Relaxed structures: C2/c Ta2O5(100) on I-42d CuBSe2(103)

4 cells of Ta2O5(100) on 2 of CuBSe2(103), with [001] along [010]; the film is strained by −4.3% and −4.3% in the plane and +3.1% along its normal. The learned potential PET-MAD placed the film on the substrate, for up to three pairs of terminations. DFT then relaxed up to 6 Å on each side of the interface, with the rest of the substrate held and the rest of the film rigid, and the same atoms of each slab alone.

The interface (28 B, 28 Cu, 120 O, 56 Se and 48 Ta atoms), relaxed in r2SCAN+rVV10:
280
Lattice="5.2733 0 0 0 18.5273 0 0 0 53.76" pbc="T T F"
Se 1.361 3.364 7.453
Se 3.998 12.628 7.453
Se 1.065 0.191 8.305
Se 3.702 9.455 8.305
B 0.46 2.104 8.52
B 3.097 11.367 8.52
Se 3.973 6.279 9.223
Se 1.336 15.543 9.223
Cu 2.536 4.309 9.296
Cu 5.173 13.572 9.296
B 2.908 7.959 9.368
B 0.271 17.222 9.368
Se 4.23 2.551 9.807
Se 1.593 11.815 9.807
Cu 2.598 0.84 10.086
Cu 5.235 10.104 10.086
Se 1.232 8.115 10.37
Se 3.869 17.379 10.37
B 0 6.442 10.843
B 2.637 15.705 10.843
Se 1.117 4.752 11.165
Se 3.754 14.016 11.165
B 5.255 3.026 11.532
B 2.618 12.29 11.532
Se 1.312 1.481 11.982
Se 3.949 10.745 11.982
Cu 2.647 8.761 12.172
Cu 0.011 18.025 12.172
Se 4.199 6.999 12.552
Se 1.562 16.262 12.552
Cu 2.628 5.269 12.9
Cu 5.265 14.532 12.9
Se 3.955 3.317 13.102
Se 1.318 12.58 13.102
B 2.637 1.771 13.572
B 0 11.035 13.572
Se 3.712 0.018 13.915
Se 1.075 9.282 13.915
B 0 7.529 14.258
B 2.637 16.792 14.258
Se 1.318 5.983 14.727
Se 3.955 15.247 14.727
Cu 0 4.022 14.944
Cu 2.637 13.286 14.944
Se 1.562 2.269 15.287
Se 4.198 11.533 15.287
Cu 0 0.516 15.63
Cu 2.637 9.78 15.63
Se 3.955 7.819 15.847
Se 1.318 17.083 15.847
B 2.637 6.274 16.316
B 0 15.537 16.316
Se 3.712 4.521 16.659
Se 1.075 13.784 16.659
B 2.637 2.768 17.003
B 0 12.031 17.003
Se 3.955 1.222 17.472
Se 1.318 10.486 17.472
Cu 0 8.525 17.689
Cu 2.637 17.789 17.689
Se 1.562 6.772 18.032
Se 4.198 16.036 18.032
Cu 0 5.019 18.375
Cu 2.637 14.283 18.375
Se 1.318 3.058 18.591
Se 3.955 12.322 18.591
B 0 1.513 19.061
B 2.637 10.777 19.061
Se 3.712 9.024 19.404
Se 1.075 18.287 19.404
B 2.637 7.27 19.747
B 0 16.534 19.747
Se 3.955 5.725 20.217
Se 1.318 14.989 20.217
Cu 2.637 3.764 20.433
Cu 0 13.028 20.433
Se 4.198 2.011 20.776
Se 1.562 11.275 20.776
Cu 2.657 0.245 21.094
Cu 0.033 9.505 21.073
Se 1.322 7.547 21.342
Se 3.967 16.817 21.352
B 5.262 5.991 21.788
B 2.637 15.258 21.781
Se 1.096 4.267 22.178
Se 3.73 13.525 22.162
B 5.263 2.528 22.515
B 2.634 11.784 22.512
Se 1.341 0.973 22.918
Se 3.982 10.233 22.883
Cu 2.723 8.257 23.144
Cu 0.066 17.529 23.198
Se 4.205 6.458 23.537
Se 1.585 15.734 23.527
Cu 5.194 13.938 24.005
Se 3.958 2.829 24.14
Cu 2.43 4.723 24.121
Se 1.358 12.045 24.161
B 2.635 1.261 24.525
B 5.245 10.476 24.495
B 0.387 6.931 24.83
Se 1.132 8.754 24.828
B 3.054 16.178 24.819
Se 3.762 18.018 24.903
Cu 0.376 3.561 25.696
Cu 2.99 12.725 25.833
Se 4.01 14.874 25.87
Se 1.285 5.704 26.01
Se 1.626 1.632 26.223
Se 4.409 10.87 26.274
Cu 2.698 9.331 26.384
Cu 0.231 18.333 26.391
O 2.747 13.213 28.142
O 0.128 17.364 28.083
O 0.073 3.385 28.156
O 2.752 4.021 28.199
O 0.13 7.973 28.192
O 2.726 8.588 28.171
O 2.774 17.886 28.201
O 0.154 12.672 28.281
Ta 1.672 2.642 28.971
Ta 4.346 9.363 28.991
Ta 4.279 13.994 29.041
Ta 4.293 4.66 29.146
Ta 1.659 7.234 29.092
O 0.599 15.053 29.085
Ta 1.657 16.624 29.11
Ta 4.288 0.085 29.151
O 3.344 1.702 29.24
O 3.332 6.301 29.177
O 0.718 10.316 29.248
O 3.314 10.952 29.239
Ta 1.677 11.946 29.171
O 0.674 1.029 29.29
O 0.662 5.643 29.306
O 3.228 15.584 29.273
O 1.455 3.234 30.787
O 4.136 8.77 30.8
O 4.116 13.392 30.826
O 4.088 4.054 30.913
O 1.506 7.886 30.861
O 1.49 12.595 30.925
O 1.419 17.204 30.879
O 4.073 17.945 30.896
O 2.148 1.01 32.217
O 4.799 1.723 32.214
O 2.122 5.606 32.217
O 4.767 6.386 32.207
O 2.15 10.258 32.203
O 4.771 11.01 32.217
O 2.163 14.916 32.21
O 4.789 15.621 32.23
Ta 1.13 2.602 32.542
Ta 3.765 9.402 32.55
Ta 3.749 0.168 32.625
Ta 3.75 4.801 32.627
Ta 1.123 7.205 32.593
Ta 1.117 11.823 32.628
Ta 3.756 14.04 32.583
Ta 1.116 16.473 32.616
O 2.802 3.305 33.493
O 0.173 4.061 33.492
O 2.809 7.94 33.486
O 0.171 8.696 33.485
O 2.808 12.575 33.502
O 0.171 13.325 33.499
O 2.805 17.207 33.506
O 0.171 17.956 33.505
O 3.741 1 34.577
O 1.108 1.739 34.575
O 3.741 5.631 34.577
O 1.108 6.371 34.575
O 3.741 10.263 34.577
O 1.108 11.003 34.575
O 3.741 14.895 34.577
O 1.108 15.635 34.575
Ta 0.162 0.25 35.468
Ta 2.785 2.458 35.482
Ta 0.162 4.882 35.468
Ta 2.785 7.09 35.482
Ta 0.162 9.514 35.468
Ta 2.785 11.722 35.482
Ta 0.162 14.146 35.468
Ta 2.785 16.353 35.482
O 4.386 3.331 35.858
O 1.761 4.042 35.861
O 4.386 7.963 35.858
O 1.761 8.674 35.861
O 4.386 12.595 35.858
O 1.761 13.306 35.861
O 4.386 17.227 35.858
O 1.761 17.937 35.861
O 5.16 0.943 37.226
O 2.49 1.796 37.238
O 5.16 5.574 37.226
O 2.49 6.428 37.238
O 5.16 10.206 37.226
O 2.49 11.06 37.238
O 5.16 14.838 37.226
O 2.49 15.692 37.238
O 0.608 3.332 38.599
O 3.252 4.046 38.604
O 0.608 7.964 38.599
O 3.252 8.678 38.604
O 0.608 12.595 38.599
O 3.252 13.31 38.604
O 0.608 17.227 38.599
O 3.252 17.942 38.604
Ta 4.857 0.282 38.98
Ta 2.206 2.493 38.992
Ta 4.857 4.914 38.98
Ta 2.206 7.125 38.992
Ta 4.857 9.546 38.98
Ta 2.206 11.757 38.992
Ta 4.857 14.178 38.98
Ta 2.206 16.389 38.992
O 1.26 1.004 39.885
O 3.901 1.744 39.884
O 1.26 5.636 39.885
O 3.901 6.376 39.884
O 1.26 10.267 39.885
O 3.901 11.008 39.884
O 1.26 14.899 39.885
O 3.901 15.639 39.884
O 2.224 3.316 40.969
O 4.864 4.055 40.967
O 2.224 7.947 40.969
O 4.864 8.687 40.967
O 2.224 12.579 40.969
O 4.864 13.319 40.967
O 2.224 17.211 40.969
O 4.864 17.951 40.967
Ta 1.266 0.162 41.871
Ta 3.907 2.579 41.866
Ta 1.266 4.793 41.871
Ta 3.907 7.211 41.866
Ta 1.266 9.425 41.871
Ta 3.907 11.843 41.866
Ta 1.266 14.057 41.871
Ta 3.907 16.475 41.866
O 2.882 0.999 42.246
O 2.882 5.631 42.246
O 2.882 10.263 42.246
O 2.882 14.895 42.246
O 0.245 1.742 42.255
O 0.245 6.373 42.255
O 0.245 11.005 42.255
O 0.245 15.637 42.255
O 3.559 3.262 43.604
O 0.923 4.106 43.606
O 3.559 7.894 43.604
O 0.923 8.738 43.606
O 3.559 12.526 43.604
O 0.923 13.37 43.606
O 3.559 17.158 43.604
O 0.923 18.002 43.606
O 4.361 1.068 45.338
O 1.724 1.67 45.339
O 4.361 5.7 45.338
O 1.724 6.302 45.339
O 4.361 10.332 45.338
O 1.724 10.934 45.339
O 4.361 14.963 45.338
O 1.724 15.566 45.339
Ta 0.732 0.053 45.397
Ta 3.368 2.684 45.395
Ta 0.732 4.685 45.397
Ta 3.368 7.316 45.395
Ta 0.732 9.317 45.397
Ta 3.368 11.948 45.395
Ta 0.732 13.949 45.397
Ta 3.368 16.58 45.395
O 4.888 3.403 46.309
O 2.253 3.969 46.307
O 4.888 8.035 46.309
O 2.253 8.6 46.307
O 4.888 12.667 46.309
O 2.253 13.232 46.307
O 4.888 17.299 46.309
O 2.253 17.864 46.307

The strained slab of C2/c Ta2O5(100) alone (120 O and 48 Ta atoms), relaxed in r2SCAN+rVV10:
168
Lattice="5.2733 0 0 0 18.5273 0 0 0 32" pbc="T T F"
O 0.121 3.394 6.933
O 2.759 3.968 6.931
O 0.123 8.003 6.941
O 2.761 8.627 6.942
O 0.122 12.659 6.932
O 2.759 13.234 6.932
O 0.124 17.266 6.941
O 2.761 17.891 6.941
Ta 4.303 0.049 7.846
Ta 1.668 2.687 7.844
Ta 4.305 4.677 7.845
Ta 1.666 7.316 7.842
Ta 4.303 9.313 7.845
Ta 1.668 11.952 7.843
Ta 4.305 13.941 7.846
Ta 1.667 16.58 7.842
O 0.661 1.066 7.874
O 3.297 6.297 7.871
O 0.661 10.33 7.875
O 3.299 15.563 7.872
O 3.299 1.671 7.965
O 0.66 5.694 7.962
O 3.298 10.935 7.963
O 0.661 14.958 7.963
O 1.463 3.272 9.63
O 4.101 4.095 9.633
O 1.494 7.907 9.63
O 4.131 8.722 9.634
O 1.464 12.536 9.63
O 4.101 13.358 9.633
O 1.494 17.171 9.63
O 4.131 17.985 9.634
O 2.163 0.995 10.985
O 4.798 1.737 10.996
O 2.161 5.626 10.991
O 4.8 6.369 10.99
O 2.163 10.258 10.984
O 4.798 11.001 10.996
O 2.161 14.89 10.991
O 4.801 15.632 10.99
Ta 3.776 0.153 11.369
Ta 1.142 2.575 11.368
Ta 3.775 4.786 11.373
Ta 1.143 7.209 11.364
Ta 3.776 9.416 11.369
Ta 1.142 11.839 11.368
Ta 3.775 14.05 11.373
Ta 1.143 16.473 11.364
O 2.824 3.306 12.271
O 0.191 4.059 12.269
O 2.825 7.939 12.271
O 0.192 8.691 12.269
O 2.824 12.57 12.271
O 0.191 13.323 12.269
O 2.825 17.203 12.271
O 0.192 17.954 12.269
O 1.128 1.737 13.349
O 1.128 6.369 13.349
O 1.128 11.001 13.349
O 1.128 15.632 13.349
O 3.761 0.998 13.351
O 3.761 5.629 13.351
O 3.761 10.261 13.351
O 3.761 14.893 13.351
Ta 0.181 0.248 14.242
Ta 0.181 4.88 14.242
Ta 0.181 9.512 14.242
Ta 0.181 14.143 14.242
Ta 2.804 2.456 14.256
Ta 2.804 7.087 14.256
Ta 2.804 11.719 14.256
Ta 2.804 16.351 14.256
O 4.406 3.329 14.632
O 1.781 4.04 14.635
O 4.406 7.961 14.632
O 1.781 8.671 14.635
O 4.406 12.593 14.632
O 1.781 13.303 14.635
O 4.406 17.224 14.632
O 1.781 17.935 14.635
O 5.18 0.941 16
O 2.51 1.794 16.012
O 5.18 5.572 16
O 2.51 6.426 16.012
O 5.18 10.204 16
O 2.51 11.058 16.012
O 5.18 14.836 16
O 2.51 15.69 16.012
O 0.627 3.33 17.373
O 3.273 4.044 17.378
O 0.627 7.962 17.373
O 3.273 8.676 17.378
O 0.627 12.593 17.373
O 3.273 13.308 17.378
O 0.627 17.225 17.373
O 3.273 17.939 17.378
Ta 4.877 0.28 17.754
Ta 2.226 2.491 17.766
Ta 4.877 4.912 17.754
Ta 2.226 7.123 17.766
Ta 4.877 9.544 17.754
Ta 2.226 11.754 17.766
Ta 4.877 14.176 17.754
Ta 2.226 16.386 17.766
O 1.28 1.002 18.659
O 3.921 1.742 18.658
O 1.28 5.633 18.659
O 3.921 6.374 18.658
O 1.28 10.265 18.659
O 3.921 11.005 18.658
O 1.28 14.897 18.659
O 3.921 15.637 18.658
O 2.244 3.313 19.743
O 4.885 4.053 19.741
O 2.244 7.945 19.743
O 4.885 8.685 19.741
O 2.244 12.577 19.743
O 4.885 13.316 19.741
O 2.244 17.209 19.743
O 4.885 17.948 19.741
Ta 1.286 0.159 20.645
Ta 3.927 2.577 20.64
Ta 1.286 4.791 20.645
Ta 3.927 7.209 20.64
Ta 1.286 9.423 20.645
Ta 3.927 11.841 20.64
Ta 1.286 14.055 20.645
Ta 3.927 16.472 20.64
O 2.902 0.997 21.02
O 0.266 1.739 21.029
O 2.902 5.629 21.02
O 0.266 6.371 21.029
O 2.902 10.261 21.02
O 0.266 11.003 21.029
O 2.902 14.893 21.02
O 0.266 15.635 21.029
O 3.579 3.26 22.378
O 0.943 4.104 22.38
O 3.579 7.892 22.378
O 0.943 8.736 22.38
O 3.579 12.524 22.378
O 0.943 13.367 22.38
O 3.579 17.156 22.378
O 0.943 17.999 22.38
O 4.38 1.066 24.112
O 1.744 1.668 24.113
O 4.38 5.697 24.112
O 1.744 6.3 24.113
O 4.38 10.329 24.112
O 1.744 10.932 24.113
O 4.38 14.961 24.112
O 1.744 15.564 24.113
Ta 0.752 0.051 24.171
Ta 3.388 2.682 24.169
Ta 0.752 4.683 24.171
Ta 3.388 7.314 24.169
Ta 0.752 9.315 24.171
Ta 3.388 11.946 24.169
Ta 0.752 13.947 24.171
Ta 3.388 16.577 24.169
O 4.908 3.401 25.083
O 2.273 3.966 25.081
O 4.908 8.033 25.083
O 2.273 8.598 25.081
O 4.908 12.664 25.083
O 2.273 13.23 25.081
O 4.908 17.296 25.083
O 2.273 17.862 25.081

The interface (28 B, 28 Cu, 120 O, 56 Se and 48 Ta atoms), relaxed in r2SCAN+rVV10:
280
Lattice="5.2733 0 0 0 18.5273 0 0 0 51.84" pbc="T T F"
Se 4.513 2.544 6.526
Se 1.876 11.807 6.526
Cu 2.8 3.948 6.863
Se 1.275 7.929 6.94
Cu 0.163 13.212 6.863
Se 3.912 17.192 6.94
Cu 3.148 0.839 7.404
Cu 0.512 10.102 7.404
Se 1.081 4.805 8.058
B 0.388 6.676 8.078
Se 3.717 14.069 8.058
B 3.025 15.939 8.078
B 5.24 2.973 8.369
B 2.603 12.237 8.369
Se 1.332 1.429 8.834
Se 3.969 10.693 8.834
Cu 2.465 8.768 8.876
Cu 5.102 18.032 8.876
Se 4.206 7.053 9.418
Se 1.569 16.317 9.418
Cu 2.695 5.251 9.76
Cu 0.058 14.515 9.76
Se 3.973 3.275 10.002
Se 1.336 12.539 10.002
B 2.626 1.732 10.447
B 5.262 10.996 10.447
Se 3.733 -0.001 10.787
Se 1.096 9.263 10.787
B 5.269 7.535 11.154
B 2.632 16.799 11.154
Se 1.325 5.976 11.594
Se 3.962 15.24 11.594
Cu 0 4.022 11.819
Cu 2.637 13.286 11.819
Se 1.562 2.269 12.162
Se 4.198 11.533 12.162
Cu 0 0.516 12.505
Cu 2.637 9.78 12.505
Se 3.955 7.819 12.722
Se 1.318 17.083 12.722
B 2.637 6.274 13.192
B 0 15.537 13.192
Se 3.712 4.521 13.535
Se 1.075 13.784 13.535
B 2.637 2.768 13.878
B 0 12.031 13.878
Se 3.955 1.222 14.347
Se 1.318 10.486 14.347
Cu 0 8.525 14.564
Cu 2.637 17.789 14.564
Se 1.562 6.772 14.907
Se 4.198 16.036 14.907
Cu 0 5.019 15.25
Cu 2.637 14.283 15.25
Se 1.318 3.058 15.467
Se 3.955 12.322 15.467
B 0 1.513 15.936
B 2.637 10.777 15.936
Se 3.712 9.024 16.279
Se 1.075 18.287 16.279
B 2.637 7.27 16.622
B 0 16.534 16.622
Se 3.955 5.725 17.092
Se 1.318 14.989 17.092
Cu 2.637 3.764 17.308
Cu 0 13.028 17.308
Se 4.198 2.011 17.652
Se 1.562 11.275 17.652
Cu 2.637 0.258 17.995
Cu 0 9.522 17.995
Se 1.318 7.561 18.211
Se 3.955 16.825 18.211
B 0 6.016 18.681
B 2.637 15.279 18.681
Se 1.075 4.263 19.024
Se 3.712 13.526 19.024
B 0 2.509 19.367
B 2.637 11.773 19.367
Se 1.29 0.927 19.792
Se 3.946 10.23 19.8
Cu 2.606 8.305 20.047
Cu 5.266 17.488 20.062
Se 4.173 6.543 20.366
Se 1.588 15.778 20.425
Cu 2.615 4.798 20.835
Cu 0.002 14.017 20.774
Se 3.911 2.778 20.927
Se 1.3 12.044 20.966
B 2.595 1.211 21.351
B 5.174 10.525 21.456
Se 1.072 8.787 21.766
Se 3.753 18.041 21.796
B 5.239 7.112 22.053
B 2.676 16.324 22.127
Se 1.151 5.413 22.566
Se 3.937 14.643 22.624
Cu 2.656 12.608 22.843
Cu 5.133 3.423 22.86
Se 1.546 1.749 23.055
Se 4.285 10.97 23.198
B 2.892 5.538 23.419
Cu 2.681 9.268 23.465
Cu 0.008 18.439 23.634
Se 3.941 7.217 23.664
B 0.318 14.796 23.681
Se 1.41 16.483 23.784
B 3.047 2.232 24.302
Se 3.645 4.101 24.608
Se 1.322 13.39 24.702
Se 3.754 0.773 25.329
Se 1.515 9.9 25.456
B 0.674 11.634 25.701
O 0.11 11.975 26.878
O 0.324 2.686 27.173
O 0.23 7.238 27.214
O 2.951 7.89 27.18
O 2.752 12.447 27.2
O 0.291 16.497 27.164
O 2.88 17.06 27.176
O 2.896 3.276 27.283
Ta 1.324 8.641 27.826
Ta 4.02 1.868 27.898
O 4.977 9.709 28.059
Ta 1.327 13.351 28.094
O 4.856 14.13 28.081
Ta 4.037 15.878 28.07
Ta 1.372 17.834 28.141
O 2.345 0.895 28.195
Ta 1.336 3.953 28.176
O 2.329 5.582 28.156
Ta 3.955 6.566 28.161
Ta 3.825 11.171 28.182
O 4.996 0.235 28.256
O 4.981 4.968 28.272
O 2.316 14.857 28.297
O 2.34 10.211 28.575
O 1.477 8.058 29.741
O 4.196 2.458 29.757
O 1.509 12.664 29.827
O 4.239 16.441 29.844
O 1.534 3.321 29.93
O 4.11 7.213 29.915
O 4.213 11.855 29.885
O 1.589 17.21 29.896
O 3.508 0.273 31.224
O 0.848 0.997 31.203
O 3.529 4.872 31.2
O 0.882 5.667 31.189
O 3.48 9.547 31.204
O 0.87 10.274 31.217
O 3.475 14.189 31.204
O 0.848 14.895 31.222
Ta 4.513 1.886 31.518
Ta 1.861 8.649 31.471
Ta 1.893 4.085 31.629
Ta 4.526 6.475 31.621
Ta 4.532 11.086 31.62
Ta 1.884 13.319 31.6
Ta 4.526 15.754 31.611
Ta 1.892 17.984 31.619
O 2.843 2.577 32.483
O 0.199 3.335 32.487
O 2.828 7.209 32.476
O 0.209 7.968 32.474
O 2.836 11.853 32.49
O 0.198 12.598 32.495
O 2.835 16.476 32.498
O 0.203 17.225 32.499
O 1.898 0.273 33.569
O 4.539 1.012 33.572
O 1.898 4.904 33.569
O 4.539 5.644 33.572
O 1.898 9.536 33.569
O 4.539 10.276 33.572
O 1.898 14.168 33.569
O 4.539 14.908 33.572
Ta 2.845 1.762 34.462
Ta 0.222 4.186 34.476
Ta 2.845 6.393 34.462
Ta 0.222 8.818 34.476
Ta 2.845 11.025 34.462
Ta 0.222 13.45 34.476
Ta 2.845 15.657 34.462
Ta 0.222 18.081 34.476
O 1.245 2.602 34.855
O 3.894 3.312 34.852
O 1.245 7.234 34.855
O 3.894 7.944 34.852
O 1.245 11.865 34.855
O 3.894 12.576 34.852
O 1.245 16.497 34.855
O 3.894 17.208 34.852
O 0.516 0.215 36.232
O 3.119 1.069 36.22
O 0.516 4.847 36.232
O 3.119 5.701 36.22
O 0.516 9.479 36.232
O 3.119 10.333 36.22
O 0.516 14.111 36.232
O 3.119 14.965 36.22
O 5.027 2.598 37.599
O 2.399 3.312 37.594
O 5.027 7.229 37.599
O 2.399 7.944 37.594
O 5.027 11.861 37.599
O 2.399 12.575 37.594
O 5.027 16.493 37.599
O 2.399 17.207 37.594
Ta 3.422 1.729 37.974
Ta 0.8 4.151 37.986
Ta 3.422 6.361 37.974
Ta 0.8 8.782 37.986
Ta 3.422 10.993 37.974
Ta 0.8 13.414 37.986
Ta 3.422 15.625 37.974
Ta 0.8 18.046 37.986
O 4.379 0.268 38.879
O 1.746 1.008 38.88
O 4.379 4.9 38.879
O 1.746 5.64 38.88
O 4.379 9.531 38.879
O 1.746 10.272 38.88
O 4.379 14.163 38.879
O 1.746 14.903 38.88
O 3.415 2.589 39.961
O 0.782 3.328 39.964
O 3.415 7.22 39.961
O 0.782 7.96 39.964
O 3.415 11.852 39.961
O 0.782 12.592 39.964
O 3.415 16.484 39.961
O 0.782 17.224 39.964
Ta 1.74 1.85 40.866
Ta 4.372 4.064 40.861
Ta 1.74 6.482 40.866
Ta 4.372 8.696 40.861
Ta 1.74 11.114 40.866
Ta 4.372 13.328 40.861
Ta 1.74 15.746 40.866
Ta 4.372 17.96 40.861
O 2.761 0.27 41.249
O 0.124 1.012 41.24
O 2.761 4.902 41.249
O 0.124 5.644 41.24
O 2.761 9.534 41.249
O 0.124 10.276 41.24
O 2.761 14.166 41.249
O 0.124 14.908 41.24
O 2.084 2.538 42.6
O 4.72 3.381 42.598
O 2.084 7.169 42.6
O 4.72 8.013 42.598
O 2.084 11.801 42.6
O 4.72 12.645 42.598
O 2.084 16.433 42.6
O 4.72 17.277 42.598
O 1.282 0.342 44.333
O 3.919 0.944 44.332
O 1.282 4.973 44.333
O 3.919 5.576 44.332
O 1.282 9.605 44.333
O 3.919 10.208 44.332
O 1.282 14.237 44.333
O 3.919 14.839 44.332
Ta 2.274 1.958 44.391
Ta 4.912 3.959 44.39
Ta 2.274 6.59 44.391
Ta 4.912 8.591 44.39
Ta 2.274 11.222 44.391
Ta 4.912 13.223 44.39
Ta 2.274 15.854 44.391
Ta 4.912 17.855 44.39
O 0.754 2.675 45.302
O 3.392 3.241 45.303
O 0.754 7.307 45.302
O 3.392 7.872 45.303
O 0.754 11.939 45.302
O 3.392 12.504 45.303
O 0.754 16.571 45.302
O 3.392 17.136 45.303
